Relaxed structures from a DFT study of these cases:
- a 2-atom Ag cluster on a free monolayer of MoS2, with one top S in 16 missing
- a single Ag adatom on a free monolayer of MoS2, with one top S in 16 missing
- a 3-atom Ag cluster on a free monolayer of MoS2, with one top S in 16 missing
- a 4-atom Ag cluster on a free monolayer of MoS2, with one top S in 16 missing
- a 5-atom Ag cluster on a free monolayer of MoS2, with one top S in 16 missing
- a 6-atom Ag cluster on a free monolayer of MoS2, with one top S in 16 missing

They can include metastable forms and reference structures, such as a clean host or a free molecule. Learned potentials proposed many of the starting structures, and made any amorphous part.

A slab (Ag5Mo16S31, net moment 1 μB), relaxed in PBEsol with the first atom held:
52
Lattice="12.6927 0 0 -6.3464 10.9922 0 0 0 21.7" pbc="T T F"
S 1.587 0.916 2.052
S 4.745 0.93 2.025
S 7.911 0.922 2.008
S 11.106 0.906 2.025
S 0.006 3.647 2.033
S 3.179 3.67 2.044
S 6.328 3.68 2.026
S 9.514 3.674 1.997
S -1.587 6.409 2.009
S 1.59 6.408 2.028
S 4.768 6.425 2.03
S 7.915 6.423 2.009
S -3.173 9.169 2.001
S -0.001 9.163 2.007
S 3.161 9.165 2.005
S 6.341 9.169 2.06
Mo 9.497 1.845 3.538
Mo -0.012 1.824 3.595
Mo 3.18 1.841 3.595
Mo 6.334 1.842 3.566
Mo -1.591 4.577 3.558
Mo 1.584 4.581 3.582
Mo 4.758 4.599 3.592
Mo 7.932 4.584 3.551
Mo -3.178 7.333 3.552
Mo -0.005 7.331 3.56
Mo 3.167 7.348 3.578
Mo 6.345 7.343 3.57
Mo 4.711 10.046 3.559
Mo -4.736 10.05 3.554
Mo -1.581 10.079 3.555
Mo 1.578 10.079 3.558
S 1.579 0.876 5.127
S 4.769 0.915 5.122
S 7.925 0.925 5.101
S 11.059 0.919 5.088
S -0.013 3.673 5.122
S 3.171 3.681 5.138
S 6.352 3.673 5.117
S 9.512 3.668 5.102
S -1.59 6.411 5.103
S 1.575 6.419 5.115
S 7.937 6.426 5.116
S 4.766 6.47 5.13
S -3.164 9.137 5.103
S -0.002 9.16 5.108
S 3.159 9.16 5.136
Ag 6.198 9.03 5.733
Ag -4.29 8.184 7.263
Ag -5.179 10.818 7.309
Ag 4.716 10.763 7.331
Ag 6.168 8.898 8.55

A slab (Ag5Mo16S31, net moment 1 μB), relaxed in rev-vdW-DF2 with the first atom held:
52
Lattice="12.6927 0 0 -6.3464 10.9922 0 0 0 21.7" pbc="T T F"
S 1.587 0.916 2.052
S 4.746 0.935 2.039
S 7.909 0.93 2.022
S 11.096 0.92 2.014
S 0.002 3.655 2.041
S 6.329 3.685 2.043
S 9.507 3.682 2.016
S -1.589 6.413 2.021
S 1.587 6.413 2.037
S 4.772 6.431 2.038
S 7.909 6.43 2.015
S -3.172 9.176 1.998
S -0.004 9.169 2.021
S 3.154 9.171 2.002
S 6.339 9.176 2.04
S 3.178 3.675 2.055
Mo -0.02 1.82 3.607
Mo 3.176 1.843 3.621
Mo 6.334 1.847 3.602
Mo 9.499 1.846 3.572
Mo -1.595 4.582 3.591
Mo 1.583 4.585 3.612
Mo 4.758 4.606 3.622
Mo 7.926 4.598 3.59
Mo -3.183 7.344 3.578
Mo -0.006 7.338 3.591
Mo 3.171 7.355 3.597
Mo 6.353 7.37 3.592
Mo -4.739 10.033 3.572
Mo -1.589 10.081 3.586
Mo 1.579 10.085 3.587
Mo 4.716 10.058 3.559
S 11.07 0.9 5.127
S -3.179 9.139 5.149
S 1.569 0.868 5.162
S 4.762 0.919 5.175
S 7.927 0.927 5.155
S -0.015 3.665 5.166
S 3.168 3.683 5.186
S 6.348 3.681 5.174
S 9.51 3.673 5.156
S -1.595 6.418 5.153
S 1.579 6.427 5.163
S 4.771 6.483 5.171
S 7.929 6.453 5.162
S -0.003 9.167 5.159
S 3.178 9.169 5.171
Ag 6.248 9.06 5.839
Ag 4.636 10.812 7.537
Ag -5.235 10.955 7.462
Ag -4.101 8.396 7.558
Ag 6.184 8.929 8.681

A slab (Ag6Mo16S31, net moment 2 μB), relaxed in r2SCAN+rVV10 with the first atom held:
53
Lattice="12.6927 0 0 -6.3464 10.9922 0 0 0 21.7" pbc="T T F"
S 1.587 0.916 2.052
S 11.094 0.913 2.033
S 9.51 3.65 2.042
S 7.926 6.391 2.036
S 4.739 0.894 2.094
S 7.902 0.891 2.071
S 3.163 3.645 2.097
S 6.313 3.639 2.075
S 0.003 3.661 2.065
S -1.584 6.397 2.063
S 1.581 6.394 2.091
S 4.732 6.383 2.081
S -3.165 9.141 2.055
S -0.015 9.143 2.084
S 3.141 9.127 2.074
S 6.331 9.147 2.077
Mo -0.007 1.82 3.605
Mo 6.328 1.812 3.638
Mo 9.499 1.823 3.597
Mo -1.598 4.562 3.615
Mo 1.574 4.565 3.648
Mo 7.922 4.553 3.597
Mo -3.181 7.304 3.606
Mo -0.01 7.309 3.64
Mo 6.341 7.301 3.584
Mo -4.758 10.07 3.574
Mo -1.597 10.052 3.643
Mo 1.565 10.061 3.638
Mo 4.734 10.077 3.579
Mo 3.152 1.813 3.65
Mo 4.748 4.556 3.653
Mo 3.163 7.305 3.653
S 11.1 0.913 5.131
S 7.922 6.391 5.138
S 1.531 0.859 5.186
S 4.745 0.894 5.198
S 7.926 0.907 5.18
S -0.024 3.639 5.179
S 3.155 3.642 5.208
S 6.349 3.646 5.186
S 9.504 3.645 5.163
S -1.607 6.387 5.178
S 1.568 6.394 5.201
S 4.779 6.421 5.202
S -3.229 9.124 5.18
S -0.014 9.139 5.2
S 3.183 9.147 5.177
Ag 6.377 9.267 5.811
Ag 5.947 7.006 7.401
Ag -4.244 7.986 7.378
Ag 4.048 9.503 7.483
Ag 11.885 0.71 7.601
Ag 6.495 9.394 8.63

A slab (Ag6Mo16S31, net moment 2 μB), relaxed in r2SCAN+rVV10 with the first atom held:
53
Lattice="12.6927 0 0 -6.3464 10.9922 0 0 0 21.7" pbc="T T F"
S 1.587 0.916 2.052
S 4.766 0.922 2.047
S 7.941 0.924 2.047
S 11.117 0.921 2.049
S -3.155 9.126 2.007
S 0.004 9.127 2.01
S 3.164 9.125 2.006
S 0.005 3.63 2.084
S 3.181 3.644 2.075
S 9.523 3.645 2.079
S 6.355 3.658 2.079
S -1.581 6.372 2.054
S 1.593 6.373 2.053
S 4.761 6.38 2.06
S 7.945 6.379 2.062
S 6.353 9.134 2.056
Mo 4.739 10.062 3.545
Mo 0.005 1.798 3.642
Mo 3.179 1.809 3.62
Mo 6.353 1.82 3.617
Mo 9.529 1.81 3.623
Mo -1.58 4.556 3.632
Mo 1.592 4.556 3.63
Mo 4.764 4.554 3.633
Mo 7.943 4.557 3.639
Mo -3.156 7.312 3.6
Mo 0.006 7.305 3.596
Mo 3.167 7.311 3.601
Mo 6.353 7.308 3.584
Mo -4.729 10.058 3.55
Mo -1.568 10.06 3.562
Mo 1.577 10.062 3.559
S 0.006 9.149 5.131
S -3.147 9.159 5.109
S 3.159 9.164 5.103
S 1.595 0.839 5.182
S 11.117 0.835 5.182
S 4.769 0.879 5.155
S 7.937 0.878 5.156
S 0.006 3.64 5.186
S 3.175 3.636 5.187
S 6.352 3.638 5.187
S 9.532 3.636 5.191
S -1.573 6.402 5.165
S 1.585 6.401 5.165
S 4.772 6.428 5.163
S 7.934 6.438 5.173
Ag 6.314 9.271 5.808
Ag 7.957 7.614 7.424
Ag -4.132 10.226 7.372
Ag 4.879 7.429 7.463
Ag 3.934 9.923 7.465
Ag 6.311 9.42 8.638

A slab (Ag6Mo16S31, net moment 2 μB), relaxed in r2SCAN+rVV10 with the first atom held:
53
Lattice="12.6927 0 0 -6.3464 10.9922 0 0 0 21.7" pbc="T T F"
S 1.587 0.916 2.052
S 7.898 0.891 2.041
S 11.1 0.918 2
S 6.311 3.641 2.041
S 0.008 3.667 2.042
S 9.519 3.66 2.001
S -1.577 6.412 2.042
S 7.935 6.4 2
S 4.735 0.898 2.076
S 3.163 3.65 2.072
S 1.592 6.412 2.081
S 4.727 6.396 2.057
S 3.146 9.134 2.057
S -3.17 9.155 2.052
S -0.014 9.152 2.072
S 6.341 9.154 2.057
Mo -0.016 1.832 3.586
Mo 3.16 1.827 3.633
Mo 6.328 1.818 3.611
Mo 9.498 1.832 3.553
Mo -1.595 4.572 3.585
Mo 1.579 4.573 3.625
Mo 4.75 4.567 3.619
Mo 7.925 4.556 3.553
Mo -3.178 7.309 3.586
Mo -0.006 7.319 3.625
Mo 3.172 7.323 3.646
Mo 6.346 7.297 3.552
Mo -4.766 10.069 3.58
Mo -1.595 10.062 3.633
Mo 1.573 10.068 3.619
Mo 4.736 10.086 3.552
S 11.075 0.922 5.098
S 9.503 3.651 5.122
S 7.925 6.376 5.097
S 1.534 0.882 5.171
S 4.752 0.908 5.181
S 7.935 0.92 5.15
S -0.024 3.655 5.155
S 3.164 3.66 5.185
S 6.354 3.658 5.151
S -1.604 6.39 5.155
S 1.574 6.401 5.184
S 4.797 6.421 5.182
S -3.225 9.126 5.17
S -0.005 9.148 5.185
S 3.201 9.181 5.181
Ag 6.315 9.138 5.799
Ag 0.186 0.547 7.386
Ag 6.248 6.718 7.364
Ag -4.183 8.143 7.388
Ag 4.176 10.277 7.363
Ag 6.292 9.126 8.612

A slab (Ag6Mo16S31, net moment 2 μB), relaxed in PBEsol with the first atom held:
53
Lattice="12.6927 0 0 -6.3464 10.9922 0 0 0 21.7" pbc="T T F"
S 1.587 0.916 2.052
S 4.762 0.93 2.034
S 7.941 0.933 2.033
S 11.114 0.924 2.045
S -1.586 6.375 2.041
S 1.596 6.375 2.042
S -3.161 9.132 2.002
S 0.002 9.129 1.992
S 3.165 9.13 1.999
S 0.004 3.627 2.078
S 3.18 3.649 2.066
S 6.354 3.668 2.072
S 9.52 3.651 2.069
S 4.764 6.385 2.059
S 7.937 6.385 2.061
S 6.35 9.138 2.065
Mo -4.723 10.062 3.546
Mo -1.566 10.065 3.539
Mo 1.571 10.066 3.535
Mo 4.728 10.069 3.537
Mo 0.003 1.797 3.632
Mo 3.179 1.816 3.606
Mo 6.351 1.825 3.595
Mo 9.526 1.816 3.607
Mo -1.581 4.56 3.613
Mo 1.59 4.559 3.612
Mo 4.759 4.559 3.623
Mo 7.944 4.561 3.628
Mo -3.157 7.318 3.584
Mo 0.004 7.309 3.57
Mo 3.167 7.317 3.586
Mo 6.349 7.309 3.583
S 4.772 0.881 5.126
S 7.931 0.881 5.125
S -1.571 6.407 5.135
S 1.579 6.407 5.135
S 4.766 6.431 5.145
S -3.135 9.166 5.091
S 0.004 9.152 5.098
S 3.143 9.173 5.082
S 1.603 0.843 5.164
S 11.106 0.839 5.161
S 0.004 3.645 5.16
S 3.17 3.64 5.164
S 6.351 3.636 5.162
S 9.534 3.639 5.166
S 7.939 6.443 5.151
Ag 6.311 9.276 5.73
Ag 7.928 7.621 7.336
Ag -4.164 10.228 7.253
Ag 4.934 7.427 7.384
Ag 3.976 9.91 7.352
Ag 6.32 9.43 8.567

A slab (Ag6Mo16S31, net moment 2 μB), relaxed in rev-vdW-DF2 with the first atom held:
53
Lattice="12.6927 0 0 -6.3464 10.9922 0 0 0 21.7" pbc="T T F"
S 1.587 0.916 2.052
S -3.161 9.149 2.014
S 0 9.145 2.022
S 3.158 9.148 2.015
S 4.762 0.934 2.053
S 7.936 0.935 2.055
S 11.108 0.92 2.052
S 0 3.643 2.082
S 3.178 3.657 2.076
S 6.351 3.674 2.082
S 9.515 3.658 2.082
S -1.59 6.393 2.058
S 1.592 6.394 2.058
S 4.766 6.4 2.061
S 7.927 6.401 2.064
S 6.344 9.15 2.062
Mo 0.002 1.804 3.645
Mo 3.172 1.82 3.635
Mo 6.349 1.835 3.634
Mo 9.525 1.821 3.639
Mo -1.586 4.571 3.642
Mo 1.588 4.57 3.64
Mo 4.76 4.572 3.648
Mo -3.172 7.337 3.612
Mo 0 7.323 3.611
Mo 3.175 7.336 3.614
Mo 6.347 7.337 3.613
Mo -4.732 10.057 3.573
Mo -1.574 10.076 3.586
Mo 1.573 10.075 3.587
Mo 4.728 10.058 3.573
Mo 7.935 4.577 3.655
S 1.584 0.845 5.197
S 11.121 0.847 5.195
S 4.763 0.897 5.186
S 7.932 0.897 5.188
S 0.002 3.65 5.205
S 3.168 3.65 5.211
S 6.347 3.655 5.216
S 9.529 3.651 5.215
S -1.584 6.418 5.187
S 1.586 6.416 5.187
S 4.774 6.442 5.186
S 7.925 6.458 5.194
S -3.16 9.175 5.153
S -0.001 9.161 5.165
S 3.158 9.176 5.153
Ag 6.298 9.277 5.864
Ag 7.877 7.466 7.541
Ag -4.1 10.08 7.524
Ag 4.986 7.191 7.593
Ag 3.764 9.589 7.648
Ag 6.248 9.361 8.712
